Relaxed structures: R-3m RbLaS2(0001) on P-3m1 MgCl2(0001)

6 cells of RbLaS2(0001) on 8 of MgCl2(0001), with [1-100] along [11-20]; the film is strained by −2.8% and −2.8% in the plane and +2.3% along its normal. The learned potential PET-MAD placed the film on the substrate, for up to three pairs of terminations. DFT then relaxed up to 6 Å on each side of the interface, with the rest of the substrate held and the rest of the film rigid, and the same atoms of each slab alone.

The interface (64 Cl, 18 La, 32 Mg, 18 Rb and 36 S atoms), relaxed in r2SCAN+rVV10:
168
Lattice="7.2295 0 0 0 12.5219 0 0 0 60.48" pbc="T T F"
Cl 1.804 1.04 7.316
Cl 5.419 1.04 7.316
Cl 3.611 4.17 7.316
Cl 7.226 4.17 7.316
Cl 1.804 7.301 7.316
Cl 5.419 7.301 7.316
Cl 3.611 10.431 7.316
Cl 7.226 10.431 7.316
Mg 1.801 3.126 8.694
Mg 5.416 3.126 8.694
Mg 3.608 6.256 8.694
Mg 7.223 6.256 8.694
Mg 1.801 9.387 8.694
Mg 5.416 9.387 8.694
Mg 3.608 12.517 8.694
Mg 7.223 12.517 8.694
Cl 3.61 2.082 10.059
Cl 7.225 2.082 10.059
Cl 1.802 5.213 10.059
Cl 5.417 5.213 10.059
Cl 3.61 8.343 10.059
Cl 7.225 8.343 10.059
Cl 1.802 11.474 10.059
Cl 5.417 11.474 10.059
Cl 1.807 1.044 13.152
Cl 5.422 1.044 13.152
Cl 0 4.174 13.152
Cl 3.615 4.174 13.152
Cl 1.807 7.304 13.152
Cl 5.422 7.304 13.152
Cl 0 10.435 13.152
Cl 3.615 10.435 13.152
Mg 0 0 14.518
Mg 3.615 0 14.518
Mg 1.807 3.13 14.518
Mg 5.422 3.13 14.518
Mg 0 6.261 14.518
Mg 3.615 6.261 14.518
Mg 1.807 9.391 14.518
Mg 5.422 9.391 14.518
Cl 0 2.087 15.884
Cl 3.615 2.087 15.884
Cl 1.807 5.218 15.884
Cl 5.422 5.218 15.884
Cl 0 8.348 15.884
Cl 3.615 8.348 15.884
Cl 1.807 11.478 15.884
Cl 5.422 11.478 15.884
Cl 1.807 1.044 18.997
Cl 5.422 1.044 18.997
Cl 0 4.174 18.997
Cl 3.615 4.174 18.997
Cl 1.807 7.304 18.997
Cl 5.422 7.304 18.997
Cl 0 10.435 18.997
Cl 3.615 10.435 18.997
Mg 0 0 20.363
Mg 3.615 0 20.363
Mg 1.807 3.13 20.363
Mg 5.422 3.13 20.363
Mg 0 6.261 20.363
Mg 3.615 6.261 20.363
Mg 1.807 9.391 20.363
Mg 5.422 9.391 20.363
Cl 0 2.087 21.729
Cl 3.615 2.087 21.729
Cl 1.807 5.218 21.729
Cl 5.422 5.218 21.729
Cl 0 8.348 21.729
Cl 3.615 8.348 21.729
Cl 1.807 11.478 21.729
Cl 5.422 11.478 21.729
Cl 1.827 0.992 24.76
Cl 5.429 1.024 24.771
Cl 0.006 4.151 24.764
Cl 3.638 4.164 24.772
Cl 1.829 7.27 24.804
Cl 5.438 7.299 24.815
Cl 0.01 10.382 24.805
Cl 3.642 10.4 24.808
Mg 1.827 3.083 26.089
Mg 7.228 12.485 26.124
Mg 5.424 3.118 26.155
Mg 0.006 6.225 26.151
Mg 3.649 6.239 26.183
Mg 1.835 9.352 26.159
Mg 5.432 9.37 26.223
Mg 3.651 12.499 26.159
Cl 0.011 2.059 27.478
Cl 3.613 2.065 27.512
Cl 1.825 5.151 27.494
Cl 5.45 5.186 27.54
Cl 1.823 11.473 27.507
Cl 5.45 11.465 27.546
Cl 0.037 8.31 27.564
Cl 3.615 8.318 27.569
Rb 1.337 1.976 30.579
Rb 1.223 6.195 30.609
Rb 1.227 10.288 30.602
S 2.488 4.08 32.521
S 2.49 12.396 32.521
S 6.157 1.977 32.554
S 6.131 6.16 32.6
S 2.48 8.24 32.551
S 6.133 10.316 32.597
La 3.741 1.978 34.083
La 3.729 6.152 34.114
La 3.73 10.325 34.113
La 0.083 4.062 34.165
La 0.077 8.239 34.197
La 0.083 12.415 34.164
S 1.339 1.977 35.717
S 4.895 4.055 35.715
S 1.325 6.144 35.739
S 4.887 8.239 35.736
S 1.326 10.333 35.739
S 4.896 12.422 35.715
Rb 6.123 1.977 38.025
Rb 2.509 4.064 38.025
Rb 6.123 6.151 38.025
Rb 2.509 8.238 38.025
Rb 6.123 10.325 38.025
Rb 2.509 12.412 38.025
S 3.713 1.978 40.331
S 0.098 4.065 40.331
S 3.713 6.152 40.331
S 0.098 8.239 40.331
S 3.713 10.326 40.331
S 0.098 12.413 40.331
La 1.303 1.977 41.917
La 4.918 4.064 41.917
La 1.303 6.151 41.917
La 4.918 8.238 41.917
La 1.303 10.325 41.917
La 4.918 12.412 41.917
S 6.123 1.977 43.502
S 2.508 4.064 43.502
S 6.123 6.151 43.502
S 2.508 8.238 43.502
S 6.123 10.325 43.502
S 2.508 12.412 43.502
Rb 3.713 1.977 45.807
Rb 0.099 4.064 45.807
Rb 3.713 6.151 45.807
Rb 0.099 8.238 45.807
Rb 3.713 10.325 45.807
Rb 0.099 12.412 45.807
S 1.279 1.979 48.071
S 4.94 4.065 48.069
S 1.279 6.153 48.071
S 4.94 8.239 48.069
S 1.279 10.327 48.071
S 4.94 12.413 48.069
La 2.524 4.063 49.624
La 2.524 8.237 49.624
La 2.524 12.411 49.624
La 6.104 1.975 49.691
La 6.104 6.149 49.691
La 6.104 10.323 49.691
S 3.695 1.978 51.212
S 3.695 6.152 51.212
S 3.695 10.326 51.212
S 0.123 4.063 51.254
S 0.123 8.237 51.254
S 0.123 12.411 51.254
Rb 1.323 1.972 53.252
Rb 1.323 6.146 53.252
Rb 1.323 10.32 53.252

The strained slab of R-3m RbLaS2(0001) alone (18 La, 18 Rb and 36 S atoms), relaxed in r2SCAN+rVV10:
72
Lattice="7.2295 0 0 0 12.5219 0 0 0 35.84" pbc="T T F"
Rb 1.265 1.971 6.59
Rb 1.267 6.145 6.59
Rb 1.265 10.317 6.591
S 2.486 4.057 8.535
S 2.486 8.232 8.536
S 2.486 12.405 8.535
S 6.151 1.971 8.599
S 6.151 6.145 8.599
S 6.15 10.318 8.6
La 3.737 1.97 10.113
La 3.738 6.144 10.113
La 3.737 10.318 10.114
La 0.087 4.057 10.191
La 0.087 8.231 10.191
La 0.087 12.405 10.19
S 1.338 1.97 11.742
S 4.895 4.057 11.728
S 1.338 6.144 11.742
S 4.895 8.23 11.729
S 1.338 10.318 11.742
S 4.895 12.405 11.729
Rb 6.129 1.968 14.03
Rb 2.515 4.055 14.03
Rb 6.129 6.142 14.03
Rb 2.515 8.229 14.03
Rb 6.129 10.316 14.03
Rb 2.515 12.403 14.03
S 3.719 1.969 16.336
S 0.104 4.056 16.336
S 3.719 6.143 16.336
S 0.104 8.23 16.336
S 3.719 10.317 16.336
S 0.104 12.404 16.336
La 1.309 1.968 17.922
La 4.924 4.055 17.922
La 1.309 6.142 17.922
La 4.924 8.229 17.922
La 1.309 10.316 17.922
La 4.924 12.403 17.922
S 6.129 1.968 19.507
S 2.514 4.055 19.507
S 6.129 6.142 19.507
S 2.514 8.229 19.507
S 6.129 10.316 19.507
S 2.514 12.403 19.507
Rb 3.72 1.968 21.812
Rb 0.105 4.055 21.812
Rb 3.72 6.142 21.812
Rb 0.105 8.229 21.812
Rb 3.72 10.316 21.812
Rb 0.105 12.403 21.812
S 1.285 1.97 24.076
S 4.946 4.056 24.073
S 1.285 6.144 24.076
S 4.946 8.229 24.073
S 1.285 10.318 24.076
S 4.946 12.403 24.073
La 2.53 4.054 25.629
La 2.53 8.228 25.629
La 2.53 12.402 25.629
La 6.109 1.966 25.695
La 6.109 6.139 25.695
La 6.109 10.313 25.695
S 3.701 1.969 27.217
S 3.701 6.143 27.217
S 3.701 10.317 27.217
S 0.129 4.054 27.259
S 0.129 8.228 27.259
S 0.129 12.402 27.259
Rb 1.329 1.963 29.257
Rb 1.329 6.137 29.257
Rb 1.329 10.311 29.257
